Relaxed structures: amorphous In70Zn13Ge11Al6 oxide

A learned potential made each cell by melting and quenching, and DFT then relaxed it at 0 K.

A cell of the glass, with its volume free (Al2Ge5In28O60Zn5), relaxed in r2SCAN+rVV10:
100
Lattice="10.8525 0 0 0 10.8525 0 0 0 10.8525" pbc="T T T"
O 3.444 1.999 0.001
Ge 9.249 6.459 0.011
O 0.461 0.711 0.085
In 4.938 3.518 0.112
O 2.959 9.758 0.082
O 5.832 10.061 0.09
O 5.658 7.13 0.181
In 9.635 10.107 0.549
In 9.052 3.083 0.715
O 8.42 0.963 0.799
O 6.02 1.695 0.763
O 3.14 4.942 0.798
O 9.021 7.958 1.018
In 4.296 0.443 1.145
O 8.755 5.216 1.131
In 1.728 2.368 1.236
Zn 4.744 6.087 1.531
O 1.488 7.265 1.543
O 0.003 3.319 1.703
In 6.537 8.672 1.651
O 5.458 4.307 2.026
O 10.706 9.8 2.279
O 2.417 0.688 2.368
In 2.869 8.458 2.415
O 4.624 9.552 2.444
In 10.537 7.767 2.536
O 8.118 3.054 2.602
In 1.984 5.421 2.561
In 7.347 5.053 2.766
O 6.556 6.972 2.79
In 7.108 1.244 2.86
O 7.506 9.994 2.984
O 2.446 3.478 3.168
O 0.037 5.795 3.232
O 3.746 6.61 3.195
O 5.021 1.52 3.308
Zn 9.994 3.539 3.417
In 4.512 3.519 3.784
In 0.661 10.851 3.888
In 3.73 0.03 4.054
O 2.173 9.336 4.123
O 10.76 2.063 4.417
O 8.759 4.844 4.423
Zn 5.414 6.712 4.392
O 9.633 7.624 4.441
O 5.977 4.821 4.651
In 8.222 9.169 4.833
Ge 10.103 5.939 4.928
O 7.405 1.66 5.017
O 9.796 10.447 5.089
O 2.143 0.837 5.324
In 1.687 2.948 5.258
Zn 7.43 3.698 5.507
O 0.527 4.76 5.454
O 6.824 7.716 5.527
O 3.584 3.644 5.678
O 4.77 10.337 5.746
In 9.33 1.457 5.881
O 4.039 6.781 6.558
In 5.883 1.098 6.845
O 9.697 6.21 6.759
In 5.494 8.661 6.801
O 6.113 3.138 6.908
O 8.953 3.328 6.881
O 7.191 10.235 6.9
In 4.756 4.761 7.001
In 2.67 10.504 6.956
Zn 7.878 6.892 7.15
O 1.472 8.522 7.174
O 1.021 2.723 7.377
In 10.71 4.474 7.444
O 9.076 8.562 7.537
O 4.009 1.12 7.729
Ge 2.767 7.384 7.682
O 9.621 0.571 7.824
O 6.631 5.527 7.769
O 1.449 5.972 7.913
O 3.784 9.063 7.967
Ge 8.482 10.1 8.118
In 10.763 7.624 8.307
In 7.445 3.472 8.532
O 6.115 7.901 8.629
O 1.641 0.382 8.687
In 2.857 2.437 8.723
O 6.847 1.435 8.92
O 3.861 4.259 8.912
In 10.781 1.825 9.06
O 3.113 7.132 9.438
O 9.319 3.265 9.542
Al 6.501 6.309 9.48
O 8.252 6.622 9.478
O 8.157 10.085 9.827
In 2.054 5.343 9.921
In 4.583 8.634 9.897
O 0.168 9.107 9.941
O 1.294 3.292 9.979
O 10.802 6.246 10.045
O 6.506 4.567 10.143
Ge 1.465 10.266 10.154
Al 6.997 0.608 10.479

A cell of the glass, with its volume free (Al3Ge4In29O61Zn5), relaxed in r2SCAN+rVV10:
102
Lattice="10.979 0 0 0 10.979 0 0 0 10.979" pbc="T T T"
O 7.14 1.838 0.045
In 4.545 5.829 0.121
O 1.392 7.019 0.121
O 7.838 9.865 0.218
In 1.483 4.862 0.321
In 3.208 10.148 0.741
O 7.466 4.72 0.785
O 4.995 3.565 0.932
In 10.448 7.197 0.852
Ge 6.748 3.177 1.103
O 8.357 7.202 1.182
O 10.715 5.163 1.436
O 5.493 7.083 1.414
In 0.488 1.736 1.471
O 3.044 5.386 1.66
O 5.192 10.42 1.737
O 1.966 0.276 2.052
O 10.494 8.853 2.102
In 8.416 9.157 2.078
O 2.871 8.63 2.179
In 7.098 6.087 2.465
O 9.925 2.643 2.608
O 6.899 2.565 2.73
O 1.965 2.757 2.753
In 3.933 3.77 2.815
Al 10.089 4.377 2.88
In 4.982 8.57 2.871
O 8.012 10.873 3.061
In 2.474 6.672 3.211
In 1.081 9.557 3.324
In 6.084 0.647 3.395
O 7.146 7.976 3.499
O 4.288 1.779 3.567
O 5.663 4.961 3.64
O 8.539 4.989 3.575
Ge 2.542 1.3 3.667
O 0.111 0.354 3.948
In 9.21 1.23 4.044
O 0.117 4.911 4.219
O 3.032 4.874 4.384
O 4.046 7.485 4.398
O 1.19 7.723 4.414
O 5.565 9.913 4.575
O 2.598 10.677 4.553
In 6.988 3.657 4.654
O 7.196 1.576 5.092
O 2.12 2.101 5.331
Zn 9.585 5.6 5.297
In 1.493 4.096 5.545
In 4.638 5.802 5.472
In 6.911 8.477 5.488
Zn 4.085 10.292 5.709
In 0.83 0.639 6.048
O 10.017 1.823 5.959
O 8.33 4.22 6.177
O 0.554 9.631 6.237
O 5.502 4.034 6.281
In 1.972 8.016 6.344
O 8.065 9.923 6.349
O 9.384 7.04 6.535
O 5.892 7.087 6.615
O 2.786 6.019 6.782
O 10.797 4.364 6.879
O 4.74 0.673 7.036
In 6.918 0.667 6.999
Zn 4.323 2.624 7.119
Ge 9.444 3.092 7.093
In 9.826 8.951 7.086
O 3.601 9.08 7.2
O 2.628 3.602 7.557
O 7.923 2.324 7.858
In 6.72 4.252 8.084
O 0.834 7.666 8.127
O 1.598 0.732 8.181
In 10.277 6.02 8.261
Ge 2.701 5.296 8.437
In 5.246 7.829 8.5
O 10.226 2.499 8.638
In 3.484 10.696 8.626
O 5.371 2.838 8.761
O 9.725 10.042 8.847
In 1.239 2.714 8.913
O 8.521 4.937 8.865
O 7.314 8.133 8.907
O 7.243 10.97 8.994
O 1.035 5.037 9.138
O 3.302 6.941 9.23
O 5.863 5.905 9.447
Al 8.186 9.486 9.525
Al 1.783 7.855 9.621
Zn 0.394 10.696 9.619
In 8.771 1.432 9.727
O 3.378 4.508 9.942
O 9.724 7.292 9.861
O 4.743 9.398 9.859
O 1.958 9.589 10.019
In 7.803 6.428 10.205
Zn 4.211 2.723 10.263
O 3.966 0.818 10.447
In 6.012 10.909 10.778
O 10.404 0.8 10.908
O 1.52 2.809 10.947

A cell of the glass, with its volume free (Al2Ge4In28O59Zn6), relaxed in r2SCAN+rVV10:
99
Lattice="10.8401 0 0 0 10.8401 0 0 0 10.8401" pbc="T T T"
O 5.776 8.344 0.038
O 6.395 4.966 0.056
O 5.281 0.123 0.2
O 9.909 6.61 0.188
In 3.727 9.359 0.151
O 1.979 8.053 0.417
In 7.273 3.091 0.558
In 10.71 8.589 0.632
In 7.262 10.363 0.732
O 1.967 4.455 0.946
O 8.457 1.284 1.091
Zn 3.813 3.47 1.177
In 5.504 6.509 1.254
O 5.596 2.558 1.756
In 8.9 5.927 1.887
O 0.179 2.391 1.983
O 0.005 10.301 2.006
O 3.102 1.884 2.126
O 3.283 10.045 2.143
Ge 0.926 4 2.258
O 8.112 4.007 2.324
O 7.25 7.022 2.312
In 4.982 0.638 2.379
O 4.653 4.959 2.402
O 6.544 10.025 2.627
In 1.558 0.666 2.673
O 10.654 5.253 2.718
O 10.12 7.938 2.699
In 9.05 1.746 3.026
O 4.741 7.573 3.262
In 6.259 3.76 3.432
O 2.011 4.118 3.673
Ge 10.469 9.423 3.653
In 3.155 8.803 3.829
O 7.156 1.871 3.854
Zn 3.401 2.478 3.94
In 6.66 8.306 3.871
In 3.704 5.72 4.103
Zn 0.233 6.596 4.122
O 1.315 9.856 4.235
O 2.116 7.042 4.342
O 9.527 10.787 4.331
O 4.574 0.798 4.507
O 10.05 2.596 4.637
O 1.863 1.583 4.842
O 4.467 3.743 4.808
O 7.003 4.468 5.216
O 10.384 8.297 5.227
In 0.996 3.469 5.424
In 6.533 0.909 5.519
O 10.554 5.266 5.538
O 7.482 7.123 5.471
O 6.856 9.658 5.57
In 8.873 3.921 5.707
O 3.453 9.297 5.922
O 4.563 6.143 6.06
In 3.227 0.652 6.249
In 10.113 0.975 6.238
In 1.14 9.086 6.392
O 8.155 1.827 6.549
In 8.627 8.386 6.558
In 4.066 4.032 6.797
In 6.627 5.774 6.826
Zn 5.391 9.544 6.83
O 2.084 4.602 6.857
Zn 3.634 7.44 7.064
O 10.82 2.726 7.202
O 1.361 0.109 7.292
O 5.2 0.602 7.257
In 0.552 6.065 7.292
O 9.732 9.99 7.292
O 8.371 4.556 7.647
O 1.854 7.625 7.649
O 3.214 2.271 7.671
O 9.737 7.158 7.93
O 5.476 4.56 8.115
O 4.969 8.332 8.233
In 8.142 2.597 8.481
O 7.524 9.359 8.479
In 1.516 3.195 8.654
O 7.151 6.636 8.805
Al 1.383 0.096 9.111
Ge 9.254 10.018 9.091
O 0.75 5.103 9.194
Ge 6.413 8.14 9.22
O 9.107 0.904 9.297
In 4.62 1.385 9.29
In 9.09 5.67 9.344
O 3.07 10.639 9.5
O 6.466 2.299 9.6
O 0.178 9.731 9.621
Al 5.036 4.677 9.795
O 0.976 1.63 9.889
O 3.886 3.321 10.057
O 9.058 3.615 10.205
O 4.067 6.093 10.36
In 1.99 6.125 10.533
O 8.765 9.27 10.706
Zn 10.102 1.925 10.804

A cell of the glass, with its volume free (Al2Ge5In28O60Zn5), relaxed in r2SCAN+rVV10:
100
Lattice="10.9655 0 0 0 10.9655 0 0 0 10.9655" pbc="T T T"
In 1.538 5.894 0.001
O 7.011 8.27 0.072
O 10.414 1.062 0.186
O 7.808 2.847 0.166
In 7.926 10.082 0.224
Zn 0.14 3.071 0.312
O 2.827 10.361 0.416
Al 10.2 7.754 0.473
O 6.067 0.265 0.732
O 3.68 4.847 0.77
In 3.127 2.856 1.233
O 1.131 4.42 1.299
In 7.208 6.615 1.384
O 0.732 7.696 1.511
Ge 8.334 3.384 1.766
O 3.6 7.422 1.791
O 9.261 7.616 2.014
O 8.648 10.537 2.064
O 9.978 2.887 2.196
Ge 3.912 5.791 2.228
In 2.383 9.102 2.175
In 10.378 0.74 2.348
Ge 6.022 1.118 2.265
O 8.139 5.007 2.252
O 4.639 2.178 2.595
O 1.741 2.137 2.663
O 7.303 2.301 2.778
O 6.518 7.925 2.887
O 5.447 5.301 3.012
O 0.926 10.432 3.021
Ge 10.842 7.372 3.142
In 0.911 3.968 3.291
O 3.691 10.278 3.299
In 8.235 9.108 3.464
O 2.929 5.021 3.577
O 6.442 0.075 3.652
O 10.76 5.719 3.741
O 1.496 7.881 3.986
In 2.422 0.764 4.068
O 9.606 0.747 4.342
In 4.604 3.634 4.323
In 5.246 9.454 4.344
O 9.971 8.354 4.388
In 6.272 6.629 4.572
In 7.705 1.464 4.807
Zn 2.725 6.705 4.933
O 4.456 7.678 5.146
O 0.442 3.445 5.237
O 7.184 8.604 5.246
O 3.375 2.224 5.252
In 9.93 4.933 5.511
In 0.583 9.223 5.509
O 6.068 2.547 5.585
O 8.017 5.88 5.562
O 1.212 0.249 5.805
O 8.77 3.151 5.826
O 5.375 5.091 5.815
In 10.466 1.722 5.956
O 4.701 10.389 6.165
O 2.719 5.565 6.497
O 7.973 0.361 6.558
In 4.651 1.425 6.723
In 7.091 4.148 6.69
In 8.404 7.754 6.76
O 2.02 8.305 6.792
O 10.076 8.941 7.063
Al 4.302 5.409 7.216
In 4.057 8.711 7.173
O 10.401 5.963 7.282
Zn 1.581 0.585 7.693
In 1.39 6.527 7.842
Ge 7.123 10.741 7.917
O 10.537 1.152 7.959
O 4.708 6.904 8.024
O 7.011 9.006 8.038
O 3.212 1.357 8.246
O 4.796 4.009 8.2
O 7.735 6.41 8.24
O 5.856 0.869 8.453
O 7.726 3.571 8.575
In 10.23 10.049 8.76
In 3 3.219 9.123
O 2.016 4.965 9.148
In 9.291 5.308 9.054
O 1.279 10.304 9.108
O 4.375 9.379 9.202
O 8.28 0.107 9.32
In 9.121 2.059 9.43
In 6.204 7.412 9.362
O 10.351 3.649 9.609
O 1.526 7.52 9.725
Zn 2.597 9.017 9.887
In 6.133 3.748 10.007
In 4.495 0.328 10.102
O 1.894 2.256 10.636
O 4.568 2.438 10.563
O 10.22 6.24 10.628
O 9.769 9.164 10.56
O 6.356 5.68 10.669
Zn 1.245 0.417 10.767

A cell of the glass, with its volume free (Al3Ge4In27O58Zn5), relaxed in r2SCAN+rVV10:
97
Lattice="10.7584 0 0 0 10.7584 0 0 0 10.7584" pbc="T T T"
O 0.092 2.268 0.102
O 5.204 9.691 0.086
O 10.286 4.981 0.187
O 2.255 4.4 0.256
In 6.13 5.756 0.32
In 6.572 0.646 0.501
O 4.294 6.743 0.692
Al 3.503 9.826 0.699
O 8.076 2.01 0.771
O 5.203 3.908 0.99
O 7.806 4.808 1.011
O 2.087 8.565 0.985
O 2.928 0.774 1.056
Ge 0.319 8.734 1.098
O 0.048 10.456 1.137
In 9.031 6.393 1.363
Zn 6.1 8.594 1.604
In 9.768 1.46 1.74
In 0.754 4.446 1.825
O 7.409 9.999 1.937
O 6.963 6.961 2.12
O 4.297 9.238 2.343
O 5.713 1.476 2.366
O 10.318 7.804 2.389
Ge 5.307 3.176 2.568
In 3.339 7.32 2.575
O 0.597 2.578 2.735
In 2.487 1.452 3.02
O 1.784 5.839 2.978
O 3.607 3.285 3.06
O 9.792 5.136 3.148
Zn 5.227 10.625 3.447
O 8.973 1.193 3.774
O 6.418 3.812 3.793
In 8.255 9.818 3.787
O 1.078 0.232 4.073
O 4.436 6.202 4.078
In 6.498 6.294 4.111
In 0.39 7.47 4.234
O 2.253 8.153 4.19
O 3.792 0.639 4.415
In 2.83 4.724 4.429
O 6.781 8.382 4.637
In 7.274 2.103 4.727
In 0.093 1.921 4.757
O 6.626 0.07 4.935
Ge 9.521 5.054 4.872
O 9.716 8.845 4.865
In 2.571 9.924 5.143
O 1.773 3.104 5.244
O 8.176 6.068 5.298
O 9.446 3.419 5.556
O 0.112 5.934 5.635
O 4.27 8.867 5.924
Al 5.966 9.403 5.993
Zn 8.479 8.129 6.129
O 2.81 5.417 6.389
In 4.261 6.861 6.491
O 5.877 5.532 6.641
O 7.103 2.482 6.731
O 10.687 1.546 6.86
O 1.358 9.729 6.903
O 4.215 2.327 6.96
O 8.909 10.196 7.12
In 2.481 3.436 7.234
O 6.722 8.189 7.185
Al 9.718 3.163 7.425
Ge 10.62 10.613 7.356
O 5.668 10.476 7.546
In 5.612 3.704 7.688
In 0.036 6.028 7.798
O 9.288 7.479 7.813
O 9.054 4.797 7.916
In 7.494 0.861 7.994
O 0.588 3.925 7.97
In 7.45 6.171 7.962
In 4.055 0.77 8.364
O 4.053 7.619 8.521
Zn 2.221 8.686 8.451
O 8.908 2.253 8.712
O 3.86 4.421 8.844
O 1.445 6.981 8.909
In 5.776 8.797 9.034
O 2.422 2.018 9.089
O 10.72 10.243 9.086
O 6.693 4.582 9.273
In 8.964 8.901 9.287
O 2.909 10.095 9.61
O 7.497 10.283 9.615
O 5.388 1.722 9.734
In 3.094 6.123 9.839
O 7.122 7.33 9.838
Zn 0.762 3.759 9.872
In 8.478 3.627 10.229
In 1.265 0.678 10.295
In 3.801 3.005 10.476
O 9.996 7.896 10.731

A cell of the glass, with its volume free (Al2Ge5In28O60Zn5), relaxed in r2SCAN+rVV10:
100
Lattice="10.9672 0 0 0 10.9672 0 0 0 10.9672" pbc="T T T"
O 9.886 4.653 0.057
O 6.158 4.835 0.125
O 10.527 1.696 0.196
In 8.781 9.246 0.222
O 3.841 6.846 0.289
In 7.936 3.872 0.393
O 4.314 9.773 0.385
O 1.932 0.325 0.744
O 7.861 1.871 0.82
Zn 2.912 4.901 0.815
Ge 5.487 6.317 0.799
O 6.877 9.997 0.781
In 10.489 6.546 1.04
Ge 2.356 7.873 1.172
Al 0.462 10.481 1.287
O 4.69 2.112 1.366
Al 9.407 1.408 1.49
O 1.549 6.281 1.547
In 6.275 0.855 1.675
O 8.933 7.801 1.725
O 1.783 3.416 1.75
O 9.608 10.644 1.824
O 0.813 8.77 1.852
O 4.36 5.201 2.059
In 5.315 9.169 2.209
In 2.84 1.378 2.317
O 6.081 7.152 2.288
O 7.42 4.361 2.6
O 3.373 8.189 2.589
O 10.036 5.441 2.801
In 5.273 3.532 2.921
In 8.088 6.36 2.942
O 9.624 2.164 3.035
O 1.043 0.199 3.08
In 0.978 4.767 3.217
O 4.178 10.822 3.189
O 6.717 10.299 3.39
Zn 8.521 10.269 3.612
O 6.532 1.975 3.693
In 4.123 6.52 3.777
O 3.695 2.499 3.908
In 0.381 9.132 3.953
In 8.212 3.13 4.228
Zn 3.386 9.549 4.345
O 2.247 5.933 4.445
Zn 5.544 0.524 4.544
In 10.91 1.316 4.548
O 5.271 4.964 4.599
O 0.869 3.313 4.659
O 4.836 8.248 4.716
O 9.915 10.4 4.801
O 10.621 7.447 4.916
O 7.693 6.575 4.954
O 1.923 9.045 5.412
In 2.809 2.77 5.659
Ge 6.515 5.457 5.732
O 9.487 2.483 5.819
O 7.407 4 6.073
In 1.306 6.732 6.094
O 1.391 1.239 6.158
O 4.766 10.76 6.206
In 9.119 7.346 6.387
O 7.655 9.203 6.509
In 0.125 3.665 6.634
In 5.621 8.607 6.567
Zn 1.806 10.435 6.703
O 5.747 6.452 6.927
O 2.126 4.266 6.953
O 10.551 5.673 6.994
O 6.884 1.163 7.229
O 4.198 2.407 7.287
Ge 5.192 0.967 7.508
O 10.075 8.926 7.558
In 8.337 2.547 7.665
Ge 8.649 9.979 7.773
O 1.797 7.424 7.923
O 9.377 0.606 8.017
O 8.19 6.5 8.061
O 4.655 8.557 8.394
O 10.402 3.13 8.547
O 1.584 10.43 8.582
In 3.095 3.656 8.706
O 4.426 5.225 8.926
In 6.451 5.725 8.922
In 9.69 5.382 8.974
O 4.911 0.342 9.125
In 0.491 8.59 9.14
In 0.113 0.942 9.196
O 7.813 3.989 9.15
In 3.389 7.03 9.151
O 7.84 9.598 9.293
O 2.012 2.026 9.566
In 5.82 9.365 9.947
O 1.962 4.826 10.088
O 10.18 7.213 10.076
In 3.061 10.945 10.066
O 6.334 7.301 10.458
O 2.124 8.397 10.47
O 10.664 10.059 10.541
In 0.712 3.354 10.861
